Relaxed structures from a DFT study of these cases:
- N on O's site near the interface of amorphous Al2O3 on amorphous InGaZnO4
- N on O's site with added H near the interface of amorphous Al2O3 on amorphous InGaZnO4

They can include metastable forms and reference structures, such as a clean host or a free molecule. Learned potentials proposed many of the starting structures, and made any amorphous part.

A periodic cell (Al52Ga20In20NO157Zn20, charge +1), relaxed in r2SCAN:
270
Lattice="11 0 0 0 11 0 0 0 25.6374" pbc="T T T"
O 7.559 9.472 0.227
O 0.272 9.914 0.243
Ga 8.298 3.74 0.316
In 2.567 3.932 0.517
Zn 6.952 0.248 0.704
Zn 3.559 0.535 0.702
O 5.682 7.191 0.68
In 9.397 9.076 1.044
Ga 5.689 5.3 1.078
O 8.948 5.324 1.09
In 3.558 7.491 1.129
O 5.847 3.228 1.185
In 10.928 6.132 1.153
O 1.377 7.712 1.153
O 3.835 5.364 1.353
O 9.089 2.662 1.624
O 0.408 0.966 1.749
O 3.083 2.176 1.696
Zn 10.993 2.895 1.661
O 3.305 9.871 1.714
Zn 1.433 9.627 1.843
O 0.919 4.491 2.191
O 5.825 0.29 2.386
O 8.76 10.605 2.434
O 9.627 7.525 2.535
Ga 5.786 2.123 2.583
O 6.376 5.568 2.874
Zn 8.416 5.807 2.943
Ga 10.33 0.305 3.065
O 4.248 7.698 3.143
Ga 2.842 2.012 3.49
Zn 8.851 2.895 3.519
O 0.353 9.716 3.488
In 4.215 9.882 3.594
O 1.063 6.723 3.778
O 7.144 2.128 3.852
O 4.59 2.689 3.912
Zn 4.961 4.699 3.951
Ga 1.327 4.875 3.99
Ga 10.7 7.951 3.979
In 7.344 10.904 4.114
O 1.588 3.004 4.332
O 9.339 4.579 4.259
In 5.995 7.326 4.337
Zn 2.879 7.114 4.399
O 2.908 0.434 4.457
O 10.076 1.461 4.471
O 5.984 9.39 4.51
O 3.194 5.168 4.604
O 7.888 6.912 5.04
Zn 1.491 10.089 5.04
O 2.951 8.861 5.215
O 8.742 10.021 5.432
Ga 5.787 2.449 5.478
O 6.159 4.28 5.537
Zn 0.154 2.897 5.664
O 10.646 8.114 5.782
O 6.547 0.856 5.916
O 0.851 4.869 5.949
In 8.271 5.007 5.97
O 4.968 6.872 6.168
In 9.736 0.508 6.436
In 2.801 4.061 6.43
O 4.207 2.363 6.6
In 8.649 8.24 6.622
Zn 2.858 0.876 6.673
Zn 0.274 6.514 6.738
O 0.74 10.709 6.707
O 9.774 2.583 7.033
O 1.584 2.419 7.135
In 3.852 8.351 7.066
Zn 5.65 5.416 7.339
O 9.394 6.289 7.387
O 4.065 10.469 7.482
O 1.746 7.649 7.622
In 6.318 10.816 7.672
O 7.426 4.403 7.804
O 6.973 8.8 7.786
Ga 0.785 9.261 7.868
O 8.435 0.374 8.103
O 4.011 4.521 8.08
In 8.12 2.528 8.507
Ga 4.479 2.691 8.51
O 6.12 1.817 8.586
O 10.086 8.966 8.588
In 0.292 2.98 8.743
Zn 8.558 5.482 9.023
O 5.921 6.182 9.213
O 4.107 8.361 9.222
O 1.875 9.772 9.309
O 3.445 1.278 9.511
Ga 3.824 10.268 9.455
O 10.863 1.148 9.646
O 9.503 3.789 9.611
Zn 2.215 7.526 9.601
In 6.277 8.191 9.682
O 5.742 10.38 9.829
In 9.317 10.844 9.934
Zn 1.557 0.53 10.012
O 1.835 3.507 10.041
Ga 10.036 7.806 10.106
Ga 4.744 5.212 10.207
O 8.331 7.035 10.215
O 4.807 3.389 10.297
O 0.511 6.759 10.328
Zn 6.146 1.254 10.545
O 8.08 1.471 10.556
O 3.21 6.245 10.756
Ga 3.263 2.582 11.088
O 9.788 9.312 11.23
In 1.367 5.031 11.494
In 9.232 2.795 11.682
O 2.325 0.817 11.839
N 3.03 10.39 11.834
Zn 7.607 6.238 11.946
O 5.499 5.792 11.985
Ga 4.301 7.199 12.003
O 5.621 8.539 11.97
O 5.172 1.41 12.202
O 10.982 3.617 12.25
O 8.164 4.493 12.348
O 2.996 3.833 12.414
Zn 4.854 10.489 12.55
O 10.123 1.028 12.74
Ga 9.763 8.933 13.029
Ga 0.91 1.183 13.121
O 8.193 7.819 13.089
O 3.219 7.647 13.343
O 0.527 8.288 13.287
Ga 2.207 9.314 13.287
Zn 4.349 4.636 13.415
O 0.863 5.53 13.545
Ga 5.986 2.05 13.697
O 7.832 2.172 13.745
Ga 6.599 8.491 13.692
Al 0.128 3.995 14.033
Al 7.807 4.071 14.023
O 6.212 10.268 14.02
O 5.95 3.843 14.051
O 1.297 10.728 14.126
O 1.088 2.525 14.291
Al 0.702 6.968 14.466
O 9.444 9.905 14.53
In 9.316 1.029 14.777
O 9.481 3.872 14.792
O 7.481 5.62 14.968
O 3.128 9.316 15.085
O 4.13 5.757 15.16
O 5.738 7.663 15.176
Al 3.642 7.59 15.263
O 5.321 1.477 15.371
O 10.216 7.198 15.396
O 1.987 6.834 15.632
Al 5.829 5.724 15.748
Al 6.173 10.953 15.67
O 3.1 3.454 15.805
Al 1.942 10.423 15.783
Al 9.867 8.927 15.94
O 0.686 4.286 16.015
Al 2.439 5.102 16.016
Al 8.687 6.473 15.974
Al 1.435 2.542 16.061
O 7.823 0.306 16.207
O 2.276 1.028 16.334
O 10.538 1.896 16.39
Al 4.602 2.791 16.416
O 8.262 8.214 16.366
O 0.425 9.631 16.441
Al 9.822 3.587 16.626
O 5.73 4.155 16.738
O 5.543 9.752 16.78
Al 6.57 8.239 16.919
O 8.933 5.16 17.15
O 8.063 2.822 17.186
O 3.941 7.673 17.247
O 6.637 6.417 17.325
Al 7.278 4.351 17.581
O 2.704 10.151 17.678
Al 7.905 1.168 17.758
O 2.5 5.254 17.796
Al 4.188 9.311 17.828
O 4.301 1.976 17.937
O 1.533 2.615 18.052
Al 2.633 1.086 18.161
Al 0.947 9.578 18.158
Al 2.745 6.893 18.332
O 10.307 3.524 18.465
O 6.489 0.552 18.633
Al 1.168 4.337 18.633
O 1.377 7.939 18.591
O 9.331 0.839 18.75
Al 10.893 1.819 18.677
O 6.769 8.52 18.701
O 10.214 9.109 18.702
O 0.884 0.239 18.847
O 0.113 5.752 18.908
Al 7.205 6.795 19.125
Al 9.453 5.044 19.221
O 7.465 4.743 19.299
O 8.939 6.825 19.34
Al 10.685 7.441 19.321
Al 5.128 1.53 19.472
O 4.551 9.351 19.617
Al 9.469 10.345 19.699
Al 6.383 9.981 19.786
O 3.342 0.9 19.884
O 3.477 6.742 19.937
O 1.902 4.259 20.333
O 5.96 6.399 20.338
O 0.454 1.948 20.465
O 5.996 2.811 20.464
O 7.977 10.218 20.532
Al 0.973 0.226 20.748
Al 4.851 7.771 20.743
Al 6.16 4.633 20.78
O 5.563 0.36 20.874
O 2.059 9.773 20.856
Al 3.76 10.485 20.948
O 9.775 4.697 20.951
O 0.098 7.477 21.045
Al 2.965 5.49 21.064
O 10.427 10.436 21.13
Al 1.323 3.027 21.482
O 6.201 8.787 21.455
O 4.39 4.588 21.646
Al 6.595 1.663 21.829
Al 0.062 5.78 21.834
Al 1.663 8.182 21.786
O 3.615 8.247 22.015
Al 7.585 9.625 22.149
O 1.839 6.289 22.164
O 8.262 2.344 22.263
O 7.188 4.863 22.3
Al 8.867 4.195 22.397
O 2.708 2.469 22.506
O 1.014 0.488 22.562
O 0.464 3.998 22.648
O 3.874 10.941 22.767
Al 4.151 3.388 22.932
Al 10.611 10.258 22.901
O 6.979 0.109 23.023
O 9.056 9.082 23.005
O 5.612 2.407 23.143
O 9.779 5.933 23.103
Al 2.486 0.87 23.327
O 0.776 8.871 23.292
O 5.02 6.439 23.63
Al 6.575 5.756 23.713
Al 4.136 7.909 23.651
Al 9.27 7.461 23.766
Al 5.348 10.829 23.762
Al 8.705 1.724 23.881
O 10.004 0.541 24.211
O 9.326 3.536 24.214
O 7.573 7.16 24.21
Al 0.11 3.94 24.339
O 5.354 9.123 24.259
O 4.053 3.471 24.706
O 2.837 8.062 24.809
O 2.162 0.537 24.99
Al 5.715 2.647 25.032
Al 1.046 8.395 25.023
O 6.686 4.601 25.099
O 7.507 1.956 25.197
O 1.001 5.157 25.223
O 10.265 7.662 25.233
Al 6.541 8.213 25.212
O 5.202 0.809 25.255
O 0.608 2.588 25.364
Al 0.452 0.751 25.515

A periodic cell (Al52Ga20In20NO157Zn20, charge +2, net moment 1 μB), relaxed in r2SCAN:
270
Lattice="11 0 0 0 11 0 0 0 25.6374" pbc="T T T"
Ga 8.294 3.712 0.322
O 7.576 9.461 0.277
O 0.266 9.912 0.281
In 2.578 3.943 0.497
Zn 6.901 0.229 0.625
Zn 3.53 0.525 0.65
O 5.702 7.194 0.707
Ga 5.703 5.29 1.055
O 8.979 5.294 1.086
In 10.946 6.121 1.106
In 3.558 7.483 1.115
In 9.417 9.064 1.097
O 5.871 3.188 1.179
O 1.38 7.707 1.158
O 3.855 5.359 1.358
O 3.102 2.185 1.62
O 9.09 2.624 1.623
O 3.361 9.812 1.598
Zn 10.997 2.884 1.669
O 0.423 0.955 1.791
Zn 1.489 9.636 1.841
O 0.928 4.492 2.182
O 5.882 0.217 2.373
Ga 5.849 2.057 2.56
O 9.731 7.488 2.558
O 8.874 10.485 2.623
O 6.439 5.513 2.836
Zn 8.526 5.742 2.948
O 4.309 7.712 3.12
Ga 10.441 0.261 3.167
Ga 2.904 2.011 3.411
In 4.367 9.876 3.443
Zn 8.888 2.801 3.525
O 0.513 9.701 3.568
O 7.185 2.031 3.838
O 1.221 6.726 3.825
O 4.654 2.654 3.876
Zn 5.014 4.657 3.923
Ga 1.416 4.862 3.949
Ga 10.869 7.938 3.945
In 6.128 7.289 4.122
O 3.054 0.374 4.196
In 7.466 10.886 4.24
O 1.671 2.972 4.31
O 9.367 4.482 4.273
Zn 3.026 7.105 4.518
O 10.126 1.395 4.582
O 3.26 5.137 4.596
O 6.047 9.362 4.605
O 7.981 6.873 4.946
Zn 1.78 10.206 5.024
O 3.113 8.854 5.288
Ga 5.8 2.399 5.475
O 6.2 4.217 5.499
Zn 0.15 2.868 5.604
O 8.79 10.053 5.689
O 10.652 8.017 5.774
O 0.856 4.782 5.866
In 8.231 4.936 5.926
O 6.789 0.977 6.037
O 5.149 6.756 5.966
In 2.826 4.006 6.37
O 4.228 2.351 6.58
In 8.58 8.168 6.596
In 9.881 0.495 6.695
O 0.907 10.598 6.737
Zn 0.166 6.27 6.761
In 4.606 8.555 6.754
Zn 2.842 0.908 7.009
O 1.562 2.446 7.136
O 9.793 2.601 7.094
Zn 5.643 5.359 7.274
O 9.303 6.228 7.348
Ga 0.52 8.866 7.266
O 4.383 10.571 7.301
O 1.58 7.431 7.602
O 6.802 8.764 7.668
O 7.396 4.373 7.797
In 6.569 10.904 7.761
O 4.021 4.503 8.069
O 8.553 0.396 8.371
O 10.043 8.854 8.391
In 8.127 2.566 8.546
Ga 4.434 2.684 8.53
O 6.093 1.872 8.701
In 0.279 3.034 8.74
O 4.12 8.408 8.863
Zn 8.461 5.508 9.019
O 3.348 1.122 9.063
O 5.944 6.15 9.166
Ga 4.072 10.293 9.179
O 0.085 1.001 9.335
Zn 2.346 7.32 9.32
O 9.506 3.861 9.655
In 6.283 8.149 9.671
O 5.821 10.347 9.889
O 1.646 3.951 10.009
Ga 10.001 7.908 10.004
Zn 1.741 0.699 10.108
Ga 4.735 5.221 10.172
O 8.296 7.092 10.185
O 0.505 6.933 10.347
In 9.483 0.176 10.362
O 4.513 3.376 10.38
O 2.655 9.908 10.537
Zn 6.105 1.383 10.607
O 8.019 1.703 10.61
O 3.315 6.394 10.655
Ga 2.847 3.146 11.226
O 9.766 9.321 11.217
In 1.039 5.345 11.615
In 9.199 2.98 11.726
O 2.247 1.516 11.751
N 3.181 9.743 11.783
O 5.512 5.736 11.948
Zn 7.591 6.327 11.963
Ga 4.331 7.183 12.024
O 5.769 8.41 11.983
O 10.146 0.961 12.3
O 5.27 1.213 12.27
O 0.038 3.568 12.341
Zn 5.041 10.316 12.339
O 8.208 4.629 12.469
O 2.768 4.376 12.568
Ga 0.87 1.291 12.93
Ga 9.757 8.973 13.037
O 8.25 7.819 13.173
Ga 2.142 9.145 13.312
O 3.25 7.497 13.398
O 0.465 8.273 13.411
Zn 4.386 4.708 13.456
O 0.304 5.651 13.586
Ga 6.053 1.953 13.714
O 7.914 2.167 13.726
Ga 6.658 8.45 13.816
O 1.401 10.791 13.887
O 5.938 3.762 14.003
Al 10.992 4 14.148
Al 7.754 4.106 14.092
O 6.235 10.211 14.062
O 0.563 2.283 14.421
O 9.466 10.012 14.521
Al 0.529 6.975 14.64
In 9.391 1.116 14.853
O 9.363 3.829 14.942
O 7.413 5.645 15.026
O 3.019 9.265 15.056
O 4.11 5.72 15.246
O 5.667 7.645 15.222
Al 3.598 7.551 15.274
O 5.363 1.46 15.393
O 1.948 6.767 15.604
Al 1.873 10.484 15.624
O 3.058 3.388 15.725
O 10.14 7.283 15.654
Al 6.195 10.928 15.697
Al 5.784 5.756 15.835
O 0.713 4.284 15.903
Al 2.448 5.055 16.009
Al 9.759 9.041 16.021
Al 1.343 2.533 16.09
Al 8.572 6.532 16.093
O 7.845 0.315 16.244
O 2.203 1.031 16.294
O 8.107 8.317 16.302
Al 4.573 2.769 16.39
O 0.386 9.736 16.36
O 10.46 1.91 16.613
Al 9.656 3.558 16.754
O 5.682 4.157 16.761
O 5.479 9.769 16.797
Al 6.467 8.259 16.962
O 8.851 5.167 17.219
O 7.975 2.828 17.293
O 3.897 7.683 17.253
O 6.623 6.437 17.366
Al 7.191 4.359 17.665
O 2.678 10.191 17.671
Al 7.856 1.154 17.812
O 2.466 5.237 17.786
Al 4.128 9.328 17.848
O 4.257 1.97 17.914
O 1.507 2.637 18.035
Al 2.592 1.084 18.14
Al 0.93 9.621 18.071
Al 2.688 6.889 18.323
O 10.277 3.562 18.515
O 1.336 7.978 18.523
O 6.428 0.539 18.642
Al 10.838 1.82 18.643
O 10.153 9.132 18.578
Al 1.138 4.34 18.664
O 6.714 8.529 18.728
O 0.841 0.246 18.822
O 9.271 0.849 18.807
O 0.096 5.782 18.891
Al 9.428 5.091 19.233
Al 7.173 6.822 19.184
O 8.914 6.872 19.331
Al 10.672 7.477 19.28
O 7.417 4.791 19.358
Al 5.077 1.545 19.468
O 4.504 9.363 19.63
Al 9.438 10.325 19.682
Al 6.336 9.992 19.81
O 3.302 0.922 19.876
O 3.415 6.753 19.932
O 1.869 4.263 20.345
O 0.426 1.949 20.438
O 5.907 6.422 20.371
O 5.96 2.827 20.452
O 7.95 10.193 20.526
Al 0.94 0.227 20.719
Al 4.796 7.79 20.748
Al 6.119 4.651 20.811
O 5.525 0.381 20.881
O 2.041 9.784 20.857
Al 3.723 10.514 20.942
O 9.743 4.744 20.953
O 0.089 7.503 21.008
Al 2.925 5.501 21.075
O 10.415 10.393 21.099
Al 1.283 3.014 21.481
O 6.151 8.81 21.469
O 4.356 4.603 21.655
Al 6.576 1.677 21.817
Al 0.029 5.808 21.828
Al 1.64 8.194 21.788
O 3.578 8.224 22.031
Al 7.561 9.621 22.15
O 1.792 6.291 22.172
O 8.248 2.35 22.252
O 7.171 4.868 22.314
Al 8.858 4.202 22.401
O 0.97 0.506 22.532
O 2.676 2.475 22.512
O 0.402 3.976 22.638
O 3.837 10.938 22.762
Al 4.127 3.388 22.928
Al 10.588 10.258 22.883
O 6.962 0.112 23.013
O 9.034 9.085 23.002
O 5.595 2.414 23.131
O 9.767 5.951 23.111
Al 2.442 0.867 23.31
O 0.753 8.883 23.295
Al 6.571 5.762 23.728
O 5.012 6.437 23.668
Al 4.128 7.905 23.659
Al 5.324 10.823 23.731
Al 9.259 7.475 23.778
Al 8.694 1.718 23.866
O 9.985 0.527 24.209
O 9.303 3.532 24.217
O 7.567 7.168 24.222
Al 0.092 3.912 24.336
O 5.352 9.125 24.269
O 4.058 3.483 24.699
O 2.819 8.05 24.8
O 2.117 0.522 24.968
Al 5.707 2.643 25.02
Al 1.04 8.408 25.026
O 6.689 4.599 25.109
O 5.185 0.804 25.227
O 7.496 1.939 25.182
O 1.012 5.13 25.196
O 10.261 7.67 25.242
Al 6.544 8.22 25.228
O 0.568 2.569 25.378
Al 0.421 0.74 25.53

A periodic cell (Al52Ga20In20NO157Zn20, charge +3), relaxed in r2SCAN:
270
Lattice="11 0 0 0 11 0 0 0 25.6374" pbc="T T T"
Ga 8.294 3.729 0.304
O 7.539 9.46 0.259
O 0.242 9.904 0.254
In 2.559 3.931 0.492
Zn 6.904 0.234 0.658
Zn 3.511 0.532 0.655
O 5.662 7.196 0.704
Ga 5.674 5.284 1.026
O 8.939 5.319 1.085
In 10.911 6.124 1.101
In 3.52 7.466 1.123
In 9.384 9.066 1.052
O 5.815 3.198 1.152
O 1.353 7.707 1.166
O 3.828 5.345 1.365
O 9.108 2.647 1.594
O 3.084 2.174 1.667
Zn 0.013 2.896 1.663
O 3.28 9.891 1.693
O 0.408 0.955 1.759
Zn 1.416 9.628 1.84
O 0.906 4.528 2.18
O 5.815 0.236 2.411
Ga 5.744 2.089 2.536
O 9.681 7.529 2.542
O 8.784 10.55 2.512
O 6.379 5.519 2.806
Zn 8.471 5.787 2.936
Ga 10.352 0.294 3.086
O 4.208 7.724 3.12
Ga 2.841 2.033 3.457
Zn 8.842 2.87 3.474
In 4.233 9.9 3.535
O 0.414 9.735 3.557
O 7.126 2.118 3.768
O 4.592 2.69 3.889
Zn 4.923 4.693 3.873
O 1.112 6.75 3.896
Ga 1.332 4.886 3.969
Ga 10.771 7.978 3.963
In 6.037 7.294 4.068
In 7.343 10.923 4.119
O 1.559 3 4.27
O 9.371 4.526 4.252
O 2.985 0.482 4.459
O 10.062 1.444 4.493
Zn 2.94 7.118 4.525
O 3.185 5.149 4.608
O 5.957 9.369 4.604
O 7.911 6.862 4.84
Zn 1.62 10.198 5.054
O 3.018 8.894 5.259
Ga 5.834 2.498 5.427
O 6.18 4.316 5.444
O 8.664 10.047 5.534
Zn 0.161 2.884 5.622
O 10.533 8.084 5.806
O 0.829 4.816 5.934
In 8.226 4.944 5.903
O 5.061 6.79 5.934
O 6.822 1.065 5.961
In 2.808 4.094 6.44
In 8.425 8.172 6.436
In 9.745 0.553 6.46
O 4.3 2.477 6.595
Zn 2.985 0.989 6.669
Zn 0.076 6.325 6.743
In 4.54 8.593 6.715
O 0.698 10.627 6.708
O 9.794 2.644 7.046
O 1.615 2.444 7.121
Zn 5.638 5.392 7.222
O 4.417 10.64 7.171
O 9.197 6.326 7.332
Ga 0.354 8.943 7.351
O 1.421 7.5 7.635
O 6.743 8.772 7.588
In 6.561 10.937 7.633
O 7.383 4.363 7.751
O 4.033 4.556 8.117
O 8.542 0.429 8.187
In 8.141 2.575 8.543
Ga 4.47 2.701 8.548
O 6.128 1.898 8.723
In 0.241 3.079 8.697
O 10.033 9.042 8.654
O 3.939 8.545 8.801
O 3.378 1.106 9.034
Zn 8.393 5.528 9.01
O 5.939 6.192 9.089
Ga 4.13 10.384 9.072
Zn 2.287 7.315 9.294
O 0.036 1.111 9.479
O 9.461 3.87 9.638
In 6.297 8.175 9.615
O 5.899 10.39 9.696
Zn 1.766 0.911 10.002
O 1.626 3.937 9.993
In 9.472 10.927 10.039
Ga 4.708 5.233 10.073
Ga 9.986 7.883 10.137
O 8.288 7.091 10.22
O 4.495 3.386 10.38
O 0.51 6.938 10.405
Zn 6.216 1.243 10.595
O 8.158 1.509 10.576
O 3.324 6.417 10.59
O 2.855 9.946 10.777
Ga 2.838 3.177 11.235
O 9.836 9.351 11.32
In 0.997 5.335 11.639
O 5.662 8.458 11.624
O 2.247 1.515 11.734
In 9.197 2.85 11.763
O 5.527 5.722 11.899
Ga 4.383 7.175 11.949
N 3.254 9.868 11.946
Zn 7.554 6.31 12.004
O 5.371 1.093 12.264
O 10.992 3.599 12.323
O 8.189 4.569 12.428
O 2.765 4.432 12.542
Zn 5.289 10.179 12.495
O 10.136 0.994 12.737
Ga 0.938 1.311 13.023
Ga 9.809 8.997 13.126
O 8.293 7.812 13.174
Zn 4.394 4.748 13.417
O 3.347 7.544 13.363
Ga 2.167 9.1 13.429
O 0.493 8.265 13.524
Ga 6.005 1.983 13.703
O 7.848 2.17 13.737
O 0.341 5.663 13.661
O 1.516 10.799 13.93
O 5.916 3.792 14.026
Al 0.047 3.997 14.144
Al 7.784 4.072 14.07
O 6.346 10.107 14.176
O 0.984 2.505 14.363
Ga 7.136 8.471 14.398
O 9.426 9.892 14.674
In 9.342 1.046 14.801
Al 0.511 6.964 14.762
O 9.415 3.768 14.898
O 7.471 5.619 15.027
O 3.107 9.245 15.108
O 4.136 5.711 15.243
Al 3.683 7.533 15.278
O 5.69 7.59 15.311
O 5.343 1.442 15.382
O 2.001 6.786 15.631
Al 1.983 10.491 15.67
O 3.102 3.425 15.805
Al 5.823 5.685 15.813
O 10.139 7.267 15.834
Al 6.188 10.937 15.755
O 0.695 4.297 16.035
Al 2.471 5.069 16.047
Al 1.431 2.543 16.094
Al 8.559 6.471 16.194
O 7.999 8.302 16.199
O 7.845 0.293 16.263
O 2.309 1.044 16.314
Al 9.82 9.035 16.252
O 0.497 9.714 16.34
Al 4.602 2.759 16.411
O 10.54 1.861 16.489
Al 9.762 3.519 16.706
O 5.732 4.125 16.772
O 5.491 9.758 16.846
Al 6.366 8.174 17.03
O 8.9 5.084 17.235
O 8.034 2.78 17.277
O 3.982 7.666 17.32
O 6.726 6.377 17.369
Al 7.243 4.288 17.676
O 2.72 10.189 17.681
Al 7.886 1.131 17.819
O 2.519 5.238 17.821
O 4.316 1.96 17.938
Al 4.154 9.325 17.896
Al 1.001 9.61 18.044
O 1.546 2.595 18.056
Al 2.656 1.089 18.153
Al 2.728 6.883 18.355
O 10.091 9.099 18.367
O 10.316 3.496 18.503
O 1.35 7.969 18.523
Al 1.169 4.312 18.635
O 6.465 0.511 18.662
Al 10.883 1.781 18.656
O 6.733 8.473 18.75
O 0.851 0.195 18.827
O 9.317 0.808 18.777
O 0.118 5.741 18.849
Al 9.462 5.033 19.203
Al 7.203 6.761 19.206
Al 10.696 7.422 19.226
O 8.947 6.839 19.275
O 7.443 4.754 19.367
Al 5.117 1.517 19.488
Al 9.458 10.273 19.626
O 4.534 9.342 19.66
Al 6.362 9.959 19.824
O 3.339 0.896 19.881
O 3.425 6.748 19.968
O 1.867 4.245 20.341
O 0.443 1.901 20.444
O 5.92 6.387 20.378
O 5.98 2.803 20.466
O 7.987 10.149 20.512
Al 0.958 0.18 20.712
Al 6.126 4.618 20.821
Al 4.819 7.762 20.78
O 2.073 9.756 20.848
O 5.558 0.353 20.897
O 9.755 4.726 20.931
O 0.105 7.481 20.955
O 10.45 10.297 21.04
Al 3.749 10.492 20.96
Al 2.926 5.474 21.083
Al 1.276 2.998 21.472
O 6.181 8.781 21.479
O 4.356 4.573 21.659
Al 6.59 1.659 21.833
Al 0.031 5.795 21.807
Al 1.654 8.169 21.772
O 3.589 8.216 22.045
O 1.789 6.276 22.169
Al 7.578 9.613 22.151
O 8.256 2.339 22.256
O 7.178 4.851 22.314
Al 8.871 4.193 22.391
O 0.964 0.45 22.523
O 2.66 2.447 22.505
O 0.392 3.96 22.628
O 3.845 10.932 22.768
Al 4.114 3.355 22.925
Al 10.59 10.219 22.856
O 6.977 0.099 23.023
O 9.047 9.073 22.997
O 5.587 2.386 23.136
O 9.76 5.944 23.082
Al 2.432 0.84 23.303
O 0.752 8.843 23.276
Al 6.568 5.754 23.716
O 5.008 6.432 23.666
Al 4.119 7.899 23.674
Al 5.33 10.821 23.745
Al 9.252 7.457 23.768
Al 8.692 1.71 23.874
O 9.987 0.522 24.192
O 9.306 3.531 24.219
O 7.559 7.162 24.219
Al 0.096 3.911 24.328
O 5.336 9.121 24.268
O 4.037 3.461 24.694
O 2.811 8.055 24.82
O 2.112 0.506 24.963
Al 5.696 2.63 25.015
Al 1.024 8.395 25.017
O 6.681 4.596 25.098
O 5.181 0.792 25.248
O 7.489 1.94 25.188
O 0.996 5.137 25.193
O 10.25 7.656 25.229
Al 6.52 8.208 25.221
O 0.593 2.571 25.366
Al 0.412 0.737 25.506
